Relaxed point defects in AgAsS (Pnma)

Each is one defect in a periodic cell, named by the atoms that it adds and removes. Nearby atoms may have rearranged, and its site needn't be the most stable one. Unless it was free, the lattice is the bulk crystal's, which may come from another functional.

One Ag vacancy (Ag23As24S24), relaxed in r2SCAN:
71
Lattice="0 0 -12.0952 0 -11.5896 6.0476 -12.0294 0 -6.0476" pbc="T T T"
As -11.855 -2.878 -15.934
Ag -8.005 -0.718 -14.802
S -10.095 -0.973 -13.358
S -10.132 -4.88 -13.326
As -6.157 -0.941 -12.927
Ag -1.994 -0.948 -12.474
Ag -9.977 -6.889 -11.73
Ag -10.014 -2.911 -11.708
As -5.875 -6.776 -11.272
As -5.895 -2.881 -11.28
S -1.839 -2.906 -10.835
S -7.87 -6.817 -10.296
S -7.895 -2.887 -10.305
As -11.766 -10.624 -9.944
As -11.855 -6.78 -9.886
As -11.874 -2.896 -9.884
Ag -3.989 -6.775 -9.466
Ag -3.995 -2.909 -9.493
Ag -8.005 -8.94 -8.754
Ag -8.021 -4.859 -8.689
Ag -8.112 -0.968 -8.608
As -0.103 -4.827 -8.253
As -0.08 -0.921 -8.268
S -4.129 -8.7 -7.795
S -4.135 -4.833 -7.808
S -4.098 -0.981 -7.826
S -10.095 -8.685 -7.311
S -10.132 -4.778 -7.278
S -10.191 -0.798 -7.22
As -6.157 -8.717 -6.879
As -6.15 -4.829 -6.86
As -6.118 -0.96 -6.891
Ag -1.951 -0.948 -6.465
Ag -1.994 -8.71 -6.426
Ag -1.986 -4.816 -6.45
Ag -10.014 -6.747 -5.66
Ag -9.977 -2.769 -5.682
Ag -10.012 -10.624 -5.637
As -5.879 -10.624 -5.212
As -5.895 -6.777 -5.232
As -5.875 -2.882 -5.225
S -1.797 -10.624 -4.757
S -1.839 -6.752 -4.788
S -1.856 -2.884 -4.788
S -7.895 -6.771 -4.257
S -7.883 -10.624 -4.25
S -7.87 -2.841 -4.248
As -11.905 -10.624 -3.84
As -11.874 -6.762 -3.836
Ag -3.969 -10.624 -3.427
Ag -3.995 -6.749 -3.445
Ag -3.989 -2.883 -3.418
Ag -8.112 -8.69 -2.56
Ag -8.021 -4.799 -2.641
As -0.08 -8.737 -2.221
As -0.103 -4.831 -2.206
As -0.101 -0.957 -2.179
S -4.098 -8.677 -1.778
S -4.135 -4.825 -1.76
S -4.129 -0.958 -1.747
S -10.191 -8.86 -1.172
As -6.118 -8.698 -0.843
As -6.15 -4.829 -0.813
Ag -1.951 -8.71 -0.417
Ag -1.986 -4.842 -0.402
As -5.913 -10.624 0.81
S -1.893 -10.624 1.267
S -1.856 -6.774 1.259
S -8.014 -10.624 1.473
Ag -4.04 -10.624 2.618
As -0.101 -8.701 3.868
